Relaxed structures from a DFT study of CH3NNH adsorbed on Pt(111)

They can include metastable forms and reference structures, such as a clean host or a free molecule. Learned potentials proposed many of the starting structures, and made any amorphous part.

A slab (CH4N2Pt76), relaxed in rev-vdW-DF2 with the first 38 atoms held:
83
Lattice="12.1874 0 0 -6.0937 10.5546 0 0 0 25" pbc="T T F"
Pt 0 0 6
Pt 4.811 0.555 6
Pt 9.622 1.111 6
Pt 2.245 1.667 6
Pt 7.056 2.222 6
Pt -0.321 2.777 6
Pt 4.49 3.333 6
Pt 9.301 3.889 6
Pt 1.924 4.444 6
Pt 6.735 5 6
Pt -0.641 5.555 6
Pt 4.169 6.111 6
Pt -3.207 6.666 6
Pt 1.604 7.222 6
Pt 6.414 7.777 6
Pt -0.962 8.333 6
Pt 3.849 8.888 6
Pt -3.528 9.444 6
Pt 1.283 9.999 6
Pt 3.207 0.37 8.283
Pt 8.018 0.926 8.283
Pt 0.641 1.481 8.283
Pt 5.452 2.037 8.283
Pt 10.263 2.592 8.283
Pt 2.886 3.148 8.283
Pt 7.697 3.703 8.283
Pt 0.321 4.259 8.283
Pt 5.132 4.814 8.283
Pt -2.245 5.37 8.283
Pt 2.566 5.925 8.283
Pt 7.377 6.481 8.283
Pt 0 7.036 8.283
Pt 4.811 7.592 8.283
Pt -2.566 8.147 8.283
Pt 2.245 8.703 8.283
Pt -5.132 9.258 8.283
Pt -0.321 9.814 8.283
Pt 4.49 10.369 8.283
Pt 1.612 0.185 10.536
Pt 6.411 0.737 10.543
Pt 11.225 1.306 10.535
Pt 3.847 1.838 10.537
Pt 8.665 2.403 10.534
Pt 1.282 2.956 10.545
Pt 6.089 3.51 10.54
Pt 3.524 4.626 10.533
Pt 8.337 5.168 10.527
Pt 5.776 6.291 10.538
Pt 3.218 7.406 10.512
Pt -4.171 7.968 10.527
Pt 5.457 9.077 10.533
Pt 2.888 10.18 10.538
Pt -1.264 4.108 10.622
Pt 0.949 5.734 10.567
Pt -1.602 6.848 10.553
Pt 0.627 8.514 10.566
Pt -1.898 9.593 10.626
Pt 9.624 1.113 12.838
Pt 2.244 1.671 12.848
Pt 7.05 2.223 12.838
Pt 4.491 3.346 12.839
Pt 9.255 3.858 12.845
Pt 1.95 4.426 12.831
Pt 6.711 4.997 12.837
Pt 4.183 6.103 12.836
Pt -3.29 6.655 12.771
Pt 1.7 7.237 12.772
Pt 6.396 7.789 12.837
Pt 3.865 8.895 12.836
Pt -3.581 9.469 12.846
Pt 1.303 10.025 12.825
Pt 6.081 10.549 12.835
Pt 4.8 0.624 12.859
Pt -0.312 2.716 12.861
Pt -0.667 5.472 12.926
Pt -1.012 8.412 12.932
N -0.664 6.293 14.742
N -0.808 7.567 14.727
H -0.837 8.028 15.651
H 0.416 5.032 15.99
C -0.54 5.576 16.003
H -1.356 4.842 16.061
H -0.581 6.272 16.855

A slab (CH4N2Pt76), relaxed in rev-vdW-DF2 with the first 38 atoms held:
83
Lattice="12.1874 0 0 -6.0937 10.5546 0 0 0 25" pbc="T T F"
Pt 0 0 6
Pt 4.811 0.555 6
Pt 9.622 1.111 6
Pt 2.245 1.667 6
Pt 7.056 2.222 6
Pt -0.321 2.777 6
Pt 4.49 3.333 6
Pt 9.301 3.889 6
Pt 1.924 4.444 6
Pt 6.735 5 6
Pt -0.641 5.555 6
Pt 4.169 6.111 6
Pt -3.207 6.666 6
Pt 1.604 7.222 6
Pt 6.414 7.777 6
Pt -0.962 8.333 6
Pt 3.849 8.888 6
Pt -3.528 9.444 6
Pt 1.283 9.999 6
Pt 3.207 0.37 8.283
Pt 8.018 0.926 8.283
Pt 0.641 1.481 8.283
Pt 5.452 2.037 8.283
Pt 10.263 2.592 8.283
Pt 2.886 3.148 8.283
Pt 7.697 3.703 8.283
Pt 0.321 4.259 8.283
Pt 5.132 4.814 8.283
Pt -2.245 5.37 8.283
Pt 2.566 5.925 8.283
Pt 7.377 6.481 8.283
Pt 0 7.036 8.283
Pt 4.811 7.592 8.283
Pt -2.566 8.147 8.283
Pt 2.245 8.703 8.283
Pt -5.132 9.258 8.283
Pt -0.321 9.814 8.283
Pt 4.49 10.369 8.283
Pt 1.6 0.181 10.543
Pt 6.415 0.751 10.535
Pt 11.224 1.283 10.537
Pt 3.854 1.848 10.534
Pt 8.659 2.401 10.545
Pt 1.278 2.955 10.54
Pt -1.286 4.071 10.533
Pt 3.526 4.612 10.527
Pt 0.966 5.736 10.538
Pt -1.592 6.85 10.511
Pt 3.206 7.412 10.527
Pt 0.646 8.521 10.533
Pt -1.923 9.625 10.538
Pt 2.895 10.184 10.536
Pt 6.113 3.552 10.622
Pt 8.326 5.179 10.567
Pt 5.775 6.292 10.553
Pt -4.183 7.958 10.566
Pt 5.479 9.037 10.626
Pt 4.814 0.557 12.838
Pt 9.621 1.115 12.848
Pt 2.24 1.667 12.838
Pt -0.319 2.79 12.839
Pt 4.445 3.303 12.845
Pt 9.327 3.87 12.831
Pt 1.901 4.442 12.837
Pt -0.627 5.547 12.836
Pt 4.088 6.099 12.772
Pt -3.109 6.682 12.771
Pt 1.586 7.233 12.837
Pt -0.945 8.34 12.836
Pt 3.796 8.914 12.846
Pt -3.507 9.47 12.825
Pt 1.271 9.993 12.835
Pt -0.011 0.069 12.859
Pt 7.065 2.16 12.861
Pt 6.711 4.916 12.926
Pt 6.365 7.856 12.933
N 6.721 5.739 14.741
N 6.575 7.013 14.727
H 6.555 7.473 15.651
H 7.825 4.493 15.983
C 6.861 5.022 16
H 6.057 4.274 16.06
H 6.813 5.715 16.854

A slab (CH4N2Pt76), relaxed in rev-vdW-DF2 with the first 38 atoms held:
83
Lattice="12.1874 0 0 -6.0937 10.5546 0 0 0 25" pbc="T T F"
Pt 0 0 6
Pt 4.811 0.555 6
Pt 9.622 1.111 6
Pt 2.245 1.667 6
Pt 7.056 2.222 6
Pt -0.321 2.777 6
Pt 4.49 3.333 6
Pt 9.301 3.889 6
Pt 1.924 4.444 6
Pt 6.735 5 6
Pt -0.641 5.555 6
Pt 4.169 6.111 6
Pt -3.207 6.666 6
Pt 1.604 7.222 6
Pt 6.414 7.777 6
Pt -0.962 8.333 6
Pt 3.849 8.888 6
Pt -3.528 9.444 6
Pt 1.283 9.999 6
Pt 3.207 0.37 8.283
Pt 8.018 0.926 8.283
Pt 0.641 1.481 8.283
Pt 5.452 2.037 8.283
Pt 10.263 2.592 8.283
Pt 2.886 3.148 8.283
Pt 7.697 3.703 8.283
Pt 0.321 4.259 8.283
Pt 5.132 4.814 8.283
Pt -2.245 5.37 8.283
Pt 2.566 5.925 8.283
Pt 7.377 6.481 8.283
Pt 0 7.036 8.283
Pt 4.811 7.592 8.283
Pt -2.566 8.147 8.283
Pt 2.245 8.703 8.283
Pt -5.132 9.258 8.283
Pt -0.321 9.814 8.283
Pt 4.49 10.369 8.283
Pt 1.617 0.183 10.532
Pt 6.429 0.742 10.534
Pt 11.232 1.289 10.542
Pt 3.851 1.852 10.533
Pt 6.1 3.518 10.539
Pt 3.52 4.616 10.533
Pt 0.964 5.735 10.534
Pt 5.78 6.288 10.529
Pt -1.601 6.849 10.537
Pt 3.209 7.407 10.531
Pt -4.166 7.954 10.53
Pt 0.657 8.526 10.54
Pt 5.455 9.062 10.534
Pt -1.914 9.628 10.537
Pt 8.682 2.408 10.58
Pt 1.247 2.952 10.606
Pt -1.287 4.058 10.578
Pt 8.361 5.157 10.601
Pt 2.909 10.213 10.582
Pt 4.843 0.558 12.833
Pt 7.053 2.222 12.808
Pt 4.492 3.338 12.84
Pt 1.945 4.45 12.843
Pt 6.66 5.038 12.85
Pt -0.617 5.578 12.802
Pt 4.162 6.108 12.828
Pt -3.199 6.759 12.848
Pt 1.619 7.223 12.834
Pt 6.427 7.772 12.841
Pt -0.929 8.352 12.835
Pt 3.865 8.838 12.844
Pt -3.493 9.453 12.838
Pt 1.3 10.002 12.843
Pt -6.026 10.488 12.807
Pt 9.678 1.009 12.904
Pt 2.325 1.638 12.852
Pt -0.211 2.718 12.896
Pt 9.179 4.066 12.912
N 10.59 2.28 14.398
N 9.784 3.309 14.675
H 10.883 1.746 15.232
H 8.155 2.493 15.733
C 8.979 3.217 15.88
H 8.555 4.206 16.086
H 9.607 2.897 16.729

A slab (CH4N2Pt76), relaxed in rev-vdW-DF2 with the first 38 atoms held:
83
Lattice="12.1874 0 0 -6.0937 10.5546 0 0 0 25" pbc="T T F"
Pt 0 0 6
Pt 4.811 0.555 6
Pt 9.622 1.111 6
Pt 2.245 1.667 6
Pt 7.056 2.222 6
Pt -0.321 2.777 6
Pt 4.49 3.333 6
Pt 9.301 3.889 6
Pt 1.924 4.444 6
Pt 6.735 5 6
Pt -0.641 5.555 6
Pt 4.169 6.111 6
Pt -3.207 6.666 6
Pt 1.604 7.222 6
Pt 6.414 7.777 6
Pt -0.962 8.333 6
Pt 3.849 8.888 6
Pt -3.528 9.444 6
Pt 1.283 9.999 6
Pt 3.207 0.37 8.283
Pt 8.018 0.926 8.283
Pt 0.641 1.481 8.283
Pt 5.452 2.037 8.283
Pt 10.263 2.592 8.283
Pt 2.886 3.148 8.283
Pt 7.697 3.703 8.283
Pt 0.321 4.259 8.283
Pt 5.132 4.814 8.283
Pt -2.245 5.37 8.283
Pt 2.566 5.925 8.283
Pt 7.377 6.481 8.283
Pt 0 7.036 8.283
Pt 4.811 7.592 8.283
Pt -2.566 8.147 8.283
Pt 2.245 8.703 8.283
Pt -5.132 9.258 8.283
Pt -0.321 9.814 8.283
Pt 4.49 10.369 8.283
Pt 1.612 0.177 10.54
Pt 6.417 0.74 10.533
Pt 8.666 2.406 10.539
Pt 6.086 3.504 10.534
Pt 3.532 4.624 10.534
Pt 8.347 5.175 10.529
Pt 0.968 5.737 10.536
Pt 5.776 6.296 10.531
Pt -1.598 6.842 10.53
Pt 3.227 7.415 10.54
Pt -4.165 7.948 10.531
Pt 0.656 8.516 10.537
Pt -1.906 9.625 10.529
Pt 2.902 10.186 10.536
Pt 11.248 1.295 10.578
Pt 3.811 1.839 10.612
Pt 1.281 2.947 10.575
Pt -1.259 4.046 10.597
Pt 5.479 9.106 10.589
Pt 9.626 1.108 12.814
Pt 7.06 2.225 12.84
Pt 4.512 3.335 12.845
Pt 9.235 3.922 12.847
Pt 1.954 4.463 12.802
Pt 6.732 4.995 12.827
Pt -0.628 5.64 12.844
Pt 4.19 6.111 12.834
Pt -3.19 6.656 12.84
Pt 1.642 7.238 12.834
Pt 6.436 7.729 12.845
Pt -0.921 8.337 12.837
Pt 3.873 8.892 12.845
Pt -3.454 9.372 12.795
Pt 1.319 10 12.833
Pt 4.892 0.524 12.853
Pt 2.351 1.603 12.908
Pt -0.433 2.939 12.899
Pt -6.023 10.463 12.915
N 0.983 1.144 14.449
N 0.176 2.194 14.657
H -4.08 10.135 15.388
H -0.427 2.092 15.486
C 1.41 0.449 15.678
H 0.52 0.115 16.236
H 2.011 1.142 16.285

A slab (CH4N2Pt76), relaxed in rev-vdW-DF2 with the first 38 atoms held:
83
Lattice="12.1874 0 0 -6.0937 10.5546 0 0 0 25" pbc="T T F"
Pt 0 0 6
Pt 4.811 0.555 6
Pt 9.622 1.111 6
Pt 2.245 1.667 6
Pt 7.056 2.222 6
Pt -0.321 2.777 6
Pt 4.49 3.333 6
Pt 9.301 3.889 6
Pt 1.924 4.444 6
Pt 6.735 5 6
Pt -0.641 5.555 6
Pt 4.169 6.111 6
Pt -3.207 6.666 6
Pt 1.604 7.222 6
Pt 6.414 7.777 6
Pt -0.962 8.333 6
Pt 3.849 8.888 6
Pt -3.528 9.444 6
Pt 1.283 9.999 6
Pt 3.207 0.37 8.283
Pt 8.018 0.926 8.283
Pt 0.641 1.481 8.283
Pt 5.452 2.037 8.283
Pt 10.263 2.592 8.283
Pt 2.886 3.148 8.283
Pt 7.697 3.703 8.283
Pt 0.321 4.259 8.283
Pt 5.132 4.814 8.283
Pt -2.245 5.37 8.283
Pt 2.566 5.925 8.283
Pt 7.377 6.481 8.283
Pt 0 7.036 8.283
Pt 4.811 7.592 8.283
Pt -2.566 8.147 8.283
Pt 2.245 8.703 8.283
Pt -5.132 9.258 8.283
Pt -0.321 9.814 8.283
Pt 4.49 10.369 8.283
Pt 1.606 0.18 10.543
Pt 6.419 0.735 10.542
Pt 11.227 1.293 10.533
Pt 3.853 1.848 10.541
Pt 8.67 2.403 10.536
Pt 1.288 2.958 10.539
Pt 6.1 3.513 10.541
Pt 3.53 4.627 10.533
Pt 8.345 5.18 10.541
Pt 5.779 6.29 10.541
Pt 3.207 7.396 10.534
Pt -4.162 7.957 10.534
Pt 0.644 8.513 10.543
Pt 5.457 9.067 10.538
Pt -1.925 9.625 10.531
Pt 2.89 10.177 10.543
Pt -1.27 4.092 10.586
Pt 0.941 5.733 10.594
Pt -1.589 6.836 10.583
Pt 4.821 0.561 12.837
Pt 9.63 1.108 12.836
Pt 2.259 1.661 12.838
Pt 7.062 2.221 12.833
Pt -0.305 2.74 12.817
Pt 4.508 3.331 12.834
Pt 9.288 3.871 12.829
Pt 1.969 4.428 12.828
Pt 6.741 5 12.838
Pt 4.185 6.11 12.835
Pt -3.228 6.674 12.825
Pt 1.64 7.244 12.827
Pt 6.42 7.781 12.835
Pt -0.954 8.367 12.83
Pt 3.867 8.888 12.834
Pt -3.516 9.444 12.836
Pt 1.297 10.004 12.84
Pt -6.083 10.544 12.835
Pt -0.62 5.545 13.013
N -0.651 5.667 15.032
H -1.056 7.491 15.04
H -1.088 3.678 15.508
H 0.641 4.109 15.548
N -0.881 6.687 15.7
C -0.37 4.451 15.817
H -0.452 4.689 16.884
